Relaxed structures: P63/mmc C(0001) on Fd-3m LaNi2(111)

13 cells of C(0001) on 3 of LaNi2(111), with [7-5-20] along [1-21]; the film is strained by +0.6% and +0.6% in the plane and +0.3% along its normal. The learned potential PET-MAD placed the film on the substrate, for up to three pairs of terminations. DFT then relaxed up to 6 Å on each side of the interface, with the rest of the substrate held and the rest of the film rigid, and the same atoms of each slab alone.

The interface (C104La18Ni36), relaxed in r2SCAN+rVV10:
158
Lattice="0 8.9122 0 -7.7181 -4.4561 0 0 0 38.4" pbc="T T F"
La -7.705 -4.446 7.065
La -5.132 0.01 7.065
La -2.559 4.466 7.065
Ni -6.442 -2.217 8.59
Ni -7.705 -0.021 8.592
Ni -2.56 -0.021 8.592
Ni -6.405 2.237 8.591
Ni -3.87 2.239 8.59
Ni -1.26 2.237 8.591
Ni -5.133 4.435 8.592
Ni -3.833 6.693 8.591
Ni -1.297 6.695 8.59
La -5.139 -0.005 10.174
La -7.711 4.451 10.174
La -2.566 4.451 10.174
Ni -7.713 -1.488 10.684
Ni -5.14 2.968 10.684
Ni -2.568 7.424 10.684
La -7.716 1.481 11.188
La -2.571 1.481 11.188
La -5.143 5.937 11.188
Ni -6.432 -0.743 12.752
Ni -3.859 -0.743 12.752
Ni -1.286 -0.743 12.752
Ni -5.145 1.485 12.752
Ni 0 1.485 12.752
Ni -6.432 3.713 12.752
Ni -3.859 3.713 12.752
Ni -1.286 3.713 12.752
Ni -2.573 5.941 12.752
La -5.155 -2.955 14.311
La -7.701 1.496 14.321
La -2.578 1.461 14.322
Ni -5.135 -0.001 14.834
Ni -2.562 4.449 14.827
Ni -7.71 4.454 14.86
La -5.111 2.975 15.382
La -0.001 2.976 15.382
La -2.571 7.392 15.391
Ni -5.105 -1.442 16.912
Ni -6.411 0.717 16.9
Ni -3.89 0.761 16.909
Ni -1.275 0.767 16.922
Ni -7.709 2.974 16.925
Ni -2.581 3.01 16.903
Ni -6.407 5.212 16.921
Ni -3.818 5.208 16.902
Ni -1.29 5.181 16.906
La -7.636 -1.613 18.598
La -2.422 -1.334 18.602
La -5.283 3.026 18.595
Ni -4.967 -2.864 18.865
Ni -7.704 1.328 18.865
Ni -2.752 1.614 18.866
C -5.772 -2.386 20.937
C -2.793 0.69 20.937
C -6.949 1.726 20.929
C -3.188 2.07 20.905
C -0.229 5.151 20.91
C -4.378 6.173 20.913
C -3.79 -0.339 21.041
C -5.17 0.006 21.019
C -5.557 1.375 21.042
C -7.347 3.098 21.049
C -2.189 3.102 20.99
C -2.598 4.464 21.014
C -3.984 4.792 20.997
C -1.626 5.496 21
C -6.758 -3.423 21.053
C -3.394 -1.704 21.105
C -6.163 -1.008 21.052
C -7.545 -0.673 21.111
C -1.403 0.345 21.058
C -0.416 1.377 21.096
C -4.581 2.401 21.109
C -0.811 2.755 21.131
C -4.97 3.772 21.137
C -6.365 4.118 21.096
C -2.011 6.863 21.143
C -1.018 7.896 21.108
C -5.198 -0.037 24.35
C -5.791 -2.435 24.351
C -7.174 -2.091 24.357
C -3.415 -1.749 24.352
C -4.798 -1.405 24.354
C -7.572 -0.722 24.357
C -2.423 -0.719 24.357
C -6.581 0.309 24.354
C -2.821 0.649 24.353
C -4.205 0.993 24.354
C -0.447 1.335 24.361
C -6.976 1.679 24.352
C -1.83 1.68 24.351
C -4.601 2.362 24.354
C -5.984 2.709 24.359
C -2.226 3.05 24.355
C -3.609 3.393 24.355
C -6.382 4.078 24.358
C -1.237 4.082 24.354
C -4.008 4.761 24.35
C -5.391 5.109 24.356
C -1.634 5.451 24.352
C -3.019 5.794 24.357
C -0.641 6.481 24.355
C -1.04 7.849 24.359
C -0.047 8.879 24.358
C -6.616 -3.453 27.687
C -5.626 -2.425 27.687
C -3.251 -1.739 27.687
C -6.022 -1.054 27.687
C -7.407 -0.711 27.687
C -3.647 -0.368 27.687
C -5.032 -0.025 27.687
C -1.272 0.317 27.687
C -2.658 0.66 27.687
C -5.428 1.346 27.687
C -0.283 1.346 27.687
C -6.814 1.689 27.687
C -3.053 2.031 27.687
C -4.439 2.374 27.687
C -0.679 2.717 27.687
C -7.209 3.06 27.687
C -2.064 3.06 27.687
C -4.835 3.745 27.687
C -6.22 4.088 27.687
C -2.46 4.431 27.687
C -3.845 4.774 27.687
C -0.085 5.116 27.687
C -1.47 5.459 27.687
C -4.241 6.145 27.687
C -1.866 6.83 27.687
C -0.876 7.859 27.687
C -5.613 -2.424 31.193
C -6.998 -2.081 31.192
C -3.238 -1.738 31.193
C -4.623 -1.396 31.192
C -7.394 -0.71 31.193
C -2.249 -0.71 31.192
C -5.019 -0.025 31.193
C -6.405 0.318 31.192
C -2.644 0.661 31.193
C -4.03 1.004 31.192
C -0.27 1.347 31.193
C -6.8 1.689 31.193
C -1.655 1.689 31.192
C -4.426 2.375 31.193
C -5.811 2.718 31.192
C -2.051 3.06 31.193
C -3.436 3.403 31.192
C -6.207 4.089 31.193
C -1.061 4.089 31.192
C -7.592 4.432 31.192
C -3.832 4.774 31.193
C -5.217 5.117 31.192
C -1.457 5.46 31.193
C -2.842 5.803 31.192
C -0.468 6.488 31.192
C -0.863 7.859 31.193

The strained slab of P63/mmc C(0001) alone (C104), relaxed in r2SCAN+rVV10:
104
Lattice="0 8.9122 0 -7.7181 -4.4561 0 0 0 24" pbc="T T F"
C -6.776 -3.469 6.969
C -5.784 -2.438 6.972
C -3.411 -1.754 6.972
C -6.184 -1.071 6.973
C -7.567 -0.727 6.971
C -3.811 -0.385 6.967
C -5.194 -0.04 6.973
C -1.434 0.3 6.972
C -2.817 0.645 6.972
C -5.59 1.328 6.971
C -0.442 1.331 6.974
C -6.973 1.675 6.973
C -3.215 2.015 6.97
C -4.598 2.359 6.974
C -0.842 2.699 6.971
C -7.372 3.043 6.969
C -2.223 3.046 6.971
C -4.996 3.728 6.971
C -6.379 4.074 6.972
C -2.621 4.413 6.972
C -4.004 4.758 6.975
C -0.246 5.099 6.971
C -1.63 5.445 6.971
C -4.402 6.127 6.971
C -2.028 6.815 6.971
C -1.036 7.844 6.976
C -5.878 -2.446 10.351
C -7.263 -2.1 10.352
C -3.501 -1.759 10.35
C -4.885 -1.416 10.354
C -7.659 -0.731 10.354
C -2.507 -0.728 10.354
C -5.282 -0.048 10.353
C -0.131 -0.044 10.357
C -6.665 0.299 10.358
C -2.905 0.639 10.353
C -4.288 0.982 10.353
C -0.532 1.321 10.351
C -7.063 1.667 10.352
C -1.913 1.669 10.354
C -4.687 2.353 10.352
C -6.071 2.697 10.351
C -2.313 3.039 10.351
C -3.697 3.386 10.356
C -6.466 4.067 10.351
C -1.321 4.071 10.354
C -4.093 4.753 10.355
C -5.474 5.098 10.355
C -1.716 5.438 10.351
C -3.099 5.783 10.354
C -0.726 6.47 10.352
C -1.124 7.839 10.354
C -6.767 -3.459 13.736
C -5.778 -2.431 13.736
C -3.403 -1.745 13.736
C -6.174 -1.06 13.736
C -7.559 -0.717 13.736
C -3.799 -0.374 13.736
C -5.184 -0.031 13.736
C -1.424 0.311 13.736
C -2.809 0.654 13.736
C -5.58 1.34 13.736
C -0.435 1.34 13.736
C -6.965 1.683 13.736
C -3.205 2.025 13.736
C -4.59 2.368 13.736
C -0.83 2.711 13.736
C -7.361 3.054 13.736
C -2.216 3.054 13.736
C -4.986 3.739 13.736
C -6.372 4.082 13.736
C -2.611 4.425 13.736
C -3.997 4.768 13.736
C -0.237 5.11 13.736
C -1.622 5.453 13.736
C -4.393 6.139 13.736
C -2.018 6.824 13.736
C -1.028 7.853 13.736
C -5.765 -2.43 17.242
C -7.15 -2.087 17.241
C -3.39 -1.744 17.242
C -4.775 -1.401 17.241
C -7.546 -0.716 17.242
C -2.4 -0.716 17.241
C -5.171 -0.03 17.242
C -6.556 0.312 17.241
C -2.796 0.655 17.242
C -4.181 0.998 17.241
C -0.421 1.341 17.242
C -6.952 1.683 17.242
C -1.807 1.683 17.241
C -4.577 2.369 17.242
C -5.963 2.712 17.241
C -2.203 3.054 17.242
C -3.588 3.397 17.241
C -6.358 4.083 17.242
C -1.213 4.083 17.241
C -3.984 4.768 17.242
C -5.369 5.111 17.241
C -1.609 5.454 17.242
C -2.994 5.797 17.241
C -0.619 6.482 17.241
C -1.015 7.853 17.242
C -0.026 8.882 17.241
